Relaxed surfaces of Cu2As4S3Cl2 (P21/m)

Miller indices refer to the conventional cell with roughly a = 6.3 Å, b = 7.1 Å, c = 12.0 Å, beta = 102.8°. A slab's termination, or an adsorbate's site, needn't be the most stable one. Unless it was free, the lattice is the bulk crystal's, which may come from another functional.

A (110) slab (24 As, 12 Cl, 12 Cu and 18 S atoms), relaxed in r2SCAN+rVV10 with the first 24 atoms held:
66
Lattice="9.236 0 0 1.7535 11.6631 0 0 0 27.8038" pbc="T T F"
S 8.407 0.949 11.592
S 4.705 7.618 11.691
Cu 1.326 0.6 12.045
As 7.996 3.033 12.417
S 5.217 0.631 12.517
As 8.87 11.106 12.803
As 1.512 5.312 13.029
S 1.21 7.552 13.006
As 5.65 2.761 13.139
Cl 3.749 10.429 13.26
Cl 2.109 2.192 13.718
Cu 5.455 7.53 13.788
Cu 3.57 0.262 14.016
Cl 6.916 5.6 14.086
Cl 7.029 9.027 14.544
As 3.375 5.032 14.665
S 7.815 0.241 14.798
As 7.513 2.481 14.775
As 1.908 8.35 15.001
S 3.808 7.162 15.287
As 1.029 4.76 15.387
Cu 7.699 7.193 15.758
S 4.32 0.175 16.113
S 9.854 6.844 16.212
S 3.262 1.612 7.032
As 2.784 3.742 7.71
S 9.23 1.338 7.896
As 1.938 0.199 8.237
Cu 4.947 1.113 8.294
As 9.647 3.512 8.382
S 5.424 8.332 8.447
As 5.583 6.108 8.476
Cl 7.936 11.023 8.816
Cl 6.129 2.867 9.268
Cl 1.721 6.254 9.258
Cu 7.684 0.989 9.489
Cu 9.779 8.026 9.924
Cl 1.91 9.812 9.981
As 2.213 3.335 10.085
S 2.571 1.094 10.229
As 7.359 5.7 10.162
As 6.017 9.083 10.441
As 4.975 5.531 10.801
S 7.854 7.789 10.852
Cu 2.644 8.377 11.539
Cu 8.134 11.079 16.265
S 1.171 0.004 16.952
As 4.05 2.261 17.003
As 4.761 10.372 17.363
As 1.666 2.092 17.642
S 6.454 6.699 17.575
As 6.812 4.457 17.719
Cl 8.868 9.644 17.822
Cu 10.236 11.43 17.88
Cu 1.341 6.804 18.315
Cl 7.304 1.539 18.545
Cl 2.896 4.925 18.536
Cl 2.843 8.433 18.988
As 3.442 1.685 19.328
As 8.614 4.281 19.422
S 5.354 11.124 19.357
Cu 4.078 6.679 19.51
As 7.087 7.594 19.567
S 9.031 6.455 19.908
As 6.241 4.051 20.094
S 5.763 6.18 20.772

A (001) slab (8 As, 4 Cl, 4 Cu and 6 S atoms), relaxed in r2SCAN+rVV10:
22
Lattice="6.1441 0 0 0 6.8959 0 0 0 24.471" pbc="T T F"
Cl 0.516 1.724 7.003
As 2.977 5.172 7.678
Cu 6.08 0.237 8.616
Cu 6.08 3.211 8.616
S 3.833 0.011 8.818
S 3.833 3.437 8.818
S 0.966 5.172 8.843
Cl 0.425 1.724 10.509
As 3.649 3.925 11.014
As 3.649 6.419 11.014
As 1.519 5.172 11.065
As 1.99 1.724 13.406
As 6.004 0.477 13.457
As 6.004 2.971 13.457
Cl 3.083 5.172 13.962
S 2.542 1.724 15.628
S 5.82 3.459 15.653
S 5.82 6.885 15.653
Cu 3.572 3.685 15.855
Cu 3.572 6.659 15.855
As 0.531 1.724 16.793
Cl 2.992 5.172 17.468

A (11-1) slab (24 As, 12 Cl, 12 Cu and 18 S atoms), relaxed in r2SCAN+rVV10 with the first 24 atoms held:
66
Lattice="9.236 0 0 -2.3338 11.7905 0 0 0 27.545" pbc="T T F"
S 6.753 2.863 11.529
S 5.298 9.947 11.543
Cu 0.307 10.227 12.274
Cl 4.214 0.109 12.398
As 5.599 7.887 12.424
As 2.847 5.547 12.732
S 3.259 3.306 12.769
As 5.995 11.449 13.079
Cu 5.413 3.158 13.322
Cl 1.767 8.559 13.289
As 0.502 5.573 13.503
S 0.068 3.368 13.745
S -1.341 10.461 13.799
As 7.462 8.256 14.042
Cu 2.55 10.671 14.223
Cl 6.196 5.27 14.256
As 1.968 2.38 14.465
As 5.117 8.281 14.813
S 4.705 10.522 14.776
Cl 6.083 1.93 15.147
As 2.364 5.942 15.121
Cu 7.657 3.602 15.271
S 2.666 3.882 16.002
S 1.21 10.966 16.016
S 0.34 8.894 7.007
Cl 6.101 10.85 7.845
As 0.519 6.852 7.883
As 6.897 4.455 8.2
S 7.351 2.225 8.28
Cu 4.7 9.268 8.53
As 0.902 10.338 8.575
Cl 5.812 7.32 8.755
As 4.544 4.477 8.951
S 4.15 2.256 9.239
S 2.753 9.336 9.436
Cu -0.16 2.293 9.567
As 2.277 7.14 9.617
Cl 1.059 4.207 9.86
Cu 6.763 10.145 9.877
As 6.101 1.324 9.965
As -0.111 7.215 10.245
S -0.402 9.476 10.287
As 6.379 4.902 10.58
Cl 0.991 0.836 10.782
Cu 2.584 2.556 10.796
Cu 5.38 11.273 16.749
Cl 0.071 1.202 16.763
As 1.585 8.927 16.965
S 8.366 4.352 17.258
As -1.161 6.614 17.3
As 4.196 0.714 17.58
Cu 1.201 3.683 17.668
Cl 6.904 9.622 17.685
As 5.687 6.688 17.928
Cu -1.112 11.535 17.978
S 5.21 4.493 18.109
S 3.813 11.573 18.306
As 3.42 9.351 18.594
Cl 2.151 6.509 18.79
As 7.062 3.491 18.97
Cu 3.263 4.561 19.015
As 1.067 9.374 19.345
S 0.612 11.603 19.264
Cl 1.863 2.979 19.7
As 7.445 6.977 19.662
S 7.624 4.934 20.538

A (011) slab (16 As, 8 Cl, 8 Cu and 12 S atoms), relaxed in r2SCAN+rVV10:
44
Lattice="6.1441 0 0 2.6359 13.4055 0 0 0 24.7703" pbc="T T F"
Cl 3.036 10.714 7.091
As 2.371 7.589 7.529
S 6.364 13.128 7.59
Cl 5.492 3.133 7.738
Cu 8.525 12.667 7.89
S 2.361 5.447 8.286
As 4.573 8.366 8.385
As 2.928 1.648 8.49
Cu 6.401 4.868 8.746
S 0.938 0.577 9.225
As 6.227 11.509 9.184
S 5.228 6.548 9.638
As 2.507 8.933 9.615
As 3.335 5.458 10.333
As 4.145 12.113 10.378
S 3.776 1.552 10.584
Cu 6.003 1.789 10.75
Cl 6.7 3.939 11.227
S 2.404 7.324 11.214
As 6.319 12.824 11.31
Cu 6.305 7.39 11.408
Cl 5.75 9.672 11.783
Cl 0.394 0.97 12.987
Cu 5.983 3.252 13.362
Cl 5.588 6.703 13.543
As 2.461 11.223 13.46
S 3.74 3.318 13.556
Cu 6.286 8.853 14.021
S 2.368 9.09 14.186
As 2.809 5.184 14.438
As 4.635 11.934 14.392
S 0.916 4.094 15.133
As 3.637 1.708 15.155
S 5.206 10.065 15.545
As 2.553 12.538 15.587
Cu 5.887 5.774 16.025
As 3.216 8.994 16.281
As 1.571 2.276 16.385
S 3.783 5.195 16.485
Cu 6.399 11.38 16.88
Cl 6.796 7.509 17.032
As 3.773 3.053 17.241
S 2.416 10.92 17.18
Cl 5.744 13.333 17.68

A (111) slab (24 As, 12 Cl, 12 Cu and 18 S atoms), relaxed in r2SCAN+rVV10 with the first 32 atoms held:
66
Lattice="9.236 0 0 -3.3952 13.2336 0 0 0 28.4666" pbc="T T F"
Cu -2.069 10.569 11.362
As 3.722 9.223 11.679
S 1.822 10.438 11.816
As 5.117 2.376 11.939
Cl -1.399 8.43 11.877
As 4.601 12.729 12.543
Cl 1.881 6.675 12.605
S 7.895 4.667 12.666
As 5.995 5.882 12.803
Cu 2.55 4.536 13.12
Cu 0.174 9.579 13.098
As 2.255 12.227 13.128
S 4.705 4.053 13.427
Cl -1.286 11.495 13.478
S 4.42 9.291 13.826
As 1.512 1.428 13.897
S 1.21 3.542 14.64
As 4.118 11.405 14.57
Cl 6.916 1.338 14.989
S 0.925 8.78 15.04
As 3.375 0.606 15.339
Cu 3.08 8.297 15.347
Cu 5.455 3.254 15.368
As -0.365 6.951 15.664
S 6.971 8.165 15.801
As 1.029 0.104 15.924
Cl 3.749 6.158 15.862
As 0.513 10.456 16.528
Cl 7.029 4.402 16.59
S 3.808 2.395 16.651
As 1.908 3.609 16.788
Cu 7.699 2.263 17.105
S -0.057 13.165 7.04
As -1.433 11.486 7.725
S 5.885 12.698 7.767
Cl 2.82 10.43 8.02
Cu 1.644 12.29 8.049
As 2.882 1.722 8.385
As 0.499 1.339 8.95
Cu 4.309 11.813 9.092
Cl 6.215 0.464 9.503
As 5.619 3.75 9.934
S -0.792 11.65 9.883
As 2.291 0.576 10.494
S 5.384 5.844 10.664
Cl 1.856 3.684 10.798
S 5.02 11.038 11.06
As 7.46 2.882 11.356
Cu 0.477 5.21 11.715
Cu 5.153 7.623 16.751
As -1.831 9.951 17.11
S 0.61 1.794 17.407
Cl 3.774 9.149 17.668
S 0.245 6.989 17.802
As 3.339 12.256 17.973
As 0.011 9.083 18.533
S 6.422 1.183 18.583
Cl -0.585 12.369 18.964
Cu 1.321 1.019 19.375
As 5.131 11.494 19.517
As 2.748 11.111 20.082
Cu 3.986 0.543 20.418
Cl 2.809 2.402 20.446
S 8.981 0.135 20.699
As 7.063 1.347 20.741
S 2.291 12.901 21.426

A (11-2) slab (24 As, 12 Cl, 12 Cu and 18 S atoms), relaxed in r2SCAN+rVV10 with the first 30 atoms held:
66
Lattice="9.236 0 0 2.8149 13.568 0 0 0 28.1231" pbc="T T F"
S 4.156 2.208 11.319
Cu 9.543 10.636 11.555
As 6.452 5.092 11.769
As 5.995 12.055 11.913
As 6.056 1.513 12.324
As 5.599 8.476 12.468
Cu 2.508 2.932 12.682
S 7.895 11.36 12.918
Cl 0.934 1.313 13.116
Cl 11.003 9.395 13.063
Cu 2.55 11.697 13.248
S 6.753 3.438 13.28
As 2.847 6.369 13.53
S 4.705 11.739 13.819
As 7.462 9.358 13.874
As 9.738 6.647 14.249
S 3.259 4.265 14.304
As 5.117 9.636 14.593
S 10.446 12.567 14.844
Cu 5.413 4.307 14.875
Cl 4.214 1.124 15.007
Cl 6.196 6.609 15.06
S 9.304 4.645 15.205
Cu 5.455 13.072 15.442
As 2.364 7.529 15.656
As 8.329 0.923 15.799
As 1.968 3.95 16.211
As 10.748 10.913 16.354
Cu 7.657 5.369 16.568
S 0.993 0.228 16.805
S 9.485 7.683 6.999
Cl 6.115 9.982 7.212
As 10.064 9.577 7.961
Cu 4.603 8.674 8.146
As 9.737 6.059 8.508
S 2.708 8.954 9.067
Cl 5.848 6.993 9.175
Cu 6.705 9.399 9.348
As 6.902 3.904 9.642
S 8.82 9.332 9.908
As 2.303 6.932 9.98
S 7.303 1.804 10.401
As 4.569 4.229 10.377
As 9.176 7.192 10.631
S 5.309 10.14 10.961
Cl 11.08 12.272 11.144
Cl 1.076 4.224 11.193
Cu 9.09 2.317 11.464
Cu 5.295 0.12 16.659
Cl 6.888 11.78 16.93
Cl 6.12 3.733 16.979
S 2.655 5.865 17.162
As 8.024 8.813 17.492
S 7.082 0.632 17.722
As 3.394 11.775 17.746
As 5.66 9.072 18.143
S 8.379 6.673 18.215
As 10.298 12.1 18.481
Cu 10.494 6.605 18.775
Cl 2.116 9.011 18.948
S 5.256 7.051 19.056
As 7.462 9.946 19.615
Cu 3.361 7.33 19.977
As 7.136 6.428 20.162
Cl 1.849 6.023 20.911
S 7.715 8.322 21.124

A (010) slab (16 As, 8 Cl, 8 Cu and 12 S atoms), relaxed in r2SCAN+rVV10 with the first 16 atoms held:
44
Lattice="6.1441 0 0 2.6359 11.4958 0 0 0 28.375" pbc="T T F"
As 3.298 1.173 12.464
S 5.238 2.453 12.464
As 4.619 4.646 12.464
Cl 2.996 7.459 12.464
Cl 3.166 10.913 12.464
As 2.494 4.5 13.711
Cu 2.487 9.311 13.966
S 2.395 2.296 14.203
S 6.385 9.2 14.172
Cu 6.293 2.185 14.409
As 6.286 6.996 14.664
Cl 5.614 0.582 15.911
Cl 5.784 4.037 15.911
As 4.161 6.85 15.911
S 3.542 9.043 15.911
As 5.482 10.323 15.911
S 6.4 9.252 7.394
As 6.438 7.011 7.861
Cu 8.048 10.277 8.462
Cl 5.659 0.921 8.742
As 4.238 6.732 8.977
S 3.559 8.954 9.086
As 5.398 10.313 9.139
Cl 5.858 4.283 9.173
As 6.277 6.955 10.342
Cu 6.281 2.326 10.474
S 2.399 2.3 10.707
S 6.331 9.185 10.865
Cu 2.438 9.282 10.989
As 2.502 4.499 11.216
As 6.278 6.997 17.159
Cu 6.342 2.214 17.386
S 2.449 2.311 17.51
S 6.381 9.196 17.668
Cu 2.499 9.17 17.901
As 2.503 4.541 18.033
As 3.382 1.183 19.236
Cl 2.922 7.213 19.202
S 5.221 2.542 19.289
As 4.542 4.764 19.398
Cl 3.121 10.575 19.633
Cu 0.732 1.218 19.913
As 2.342 4.485 20.514
S 2.379 2.244 20.981

A (012) slab (24 As, 12 Cl, 12 Cu and 18 S atoms), relaxed in r2SCAN+rVV10 with the first 30 atoms held:
66
Lattice="6.1441 0 0 2.6359 17.9546 0 0 0 28.7276" pbc="T T F"
Cu 5.995 6.376 11.485
S 3.75 6.464 11.702
Cl 6.504 4.036 11.946
As 2.846 8.519 11.953
As 3.298 12.669 12.359
Cl 5.784 17.152 12.366
S 2.395 14.725 12.61
Cu 6.293 14.812 12.827
S 7.05 7.699 12.937
As 6.002 1.184 13.42
As 3.651 5.43 13.71
Cl 6.674 11.545 13.707
S 3.75 9.136 13.93
Cu 5.995 9.365 13.977
As 1.983 2.236 14.106
As 1.525 6.295 14.621
Cu 6.293 17.12 14.751
S 8.539 17.349 14.798
As 6.002 3.1 15.017
Cl 5.614 14.94 15.02
As 3.651 7.347 15.308
S 2.602 0.831 15.791
Cu 5.995 11.673 15.901
S 3.75 11.761 16.117
Cl 6.504 9.333 16.361
As 2.846 13.816 16.369
As 0.662 0.012 16.774
Cl 3.148 4.494 16.782
S 5.903 2.067 17.026
Cu 3.657 2.154 17.242
S 3.729 1.034 7.337
As 2.939 3.133 7.578
Cl 3.056 16.613 7.577
Cu 5.906 0.744 7.767
S 0.925 2.459 8.558
As 2.381 13.814 9.026
Cl 6.645 6.291 9.278
As 3.569 0.033 9.388
S 3.823 3.757 9.532
Cu 6.057 4.154 9.579
As 4.579 14.813 9.617
As 1.5 1.053 10.281
S 2.351 12.019 10.408
As 2.506 15.744 10.588
Cl 5.456 9.694 10.696
As 3.685 1.995 10.943
Cu 6.39 11.643 10.995
S 5.213 13.492 11.381
S 7.075 12.993 17.346
Cu 5.898 14.842 17.733
As 5.967 6.535 17.785
Cl 6.832 16.792 18.032
As 3.638 10.741 18.14
S 3.793 14.467 18.32
As 2.009 7.478 18.446
Cu 3.595 4.377 19.149
As 7.709 11.672 19.111
S 5.83 4.774 19.195
As 6.083 8.497 19.34
Cl 3.007 2.24 19.45
As 3.763 12.671 19.701
S 2.584 6.071 20.17
Cu 3.746 7.787 20.96
As 6.713 5.398 21.15
Cl 3.088 9.872 21.15
S 5.923 7.497 21.391

A (001) slab (16 As, 8 Cl, 8 Cu and 12 S atoms), relaxed in r2SCAN+rVV10 with the first 22 atoms held:
44
Lattice="6.1441 0 0 0 6.8959 0 0 0 35.9668" pbc="T T F"
As 1.983 1.724 13.337
As 6.002 0.476 13.483
As 6.002 2.971 13.483
Cl 3.148 5.172 13.946
S 2.602 1.724 15.53
S 5.903 3.464 15.688
S 5.903 6.88 15.688
Cu 3.657 3.67 15.798
Cu 3.657 6.674 15.798
As 0.662 1.724 16.81
Cl 2.978 5.172 17.401
Cl 4.039 1.724 18.566
As 0.21 5.172 19.156
Cu 3.359 0.222 20.169
Cu 3.359 3.226 20.169
S 1.114 0.016 20.279
S 1.114 3.432 20.279
S 4.415 5.172 20.436
Cl 3.868 1.724 22.021
As 1.015 3.924 22.483
As 1.015 6.419 22.483
As 5.033 5.172 22.63
Cl 0.515 1.724 6.997
As 2.975 5.172 7.667
Cu 6.079 0.237 8.61
Cu 6.079 3.211 8.61
S 3.832 0.011 8.806
S 3.832 3.436 8.806
S 0.966 5.172 8.836
Cl 0.402 1.724 10.508
As 3.659 3.925 11.003
As 3.659 6.418 11.003
As 1.528 5.172 11.056
As 5.489 1.724 24.911
As 3.358 0.477 24.964
As 3.358 2.971 24.964
Cl 0.47 5.172 25.458
S 6.05 1.724 27.13
S 3.185 3.459 27.161
S 3.185 6.884 27.161
Cu 0.937 3.685 27.357
Cu 0.937 6.659 27.357
As 4.041 1.724 28.3
Cl 0.358 5.172 28.97
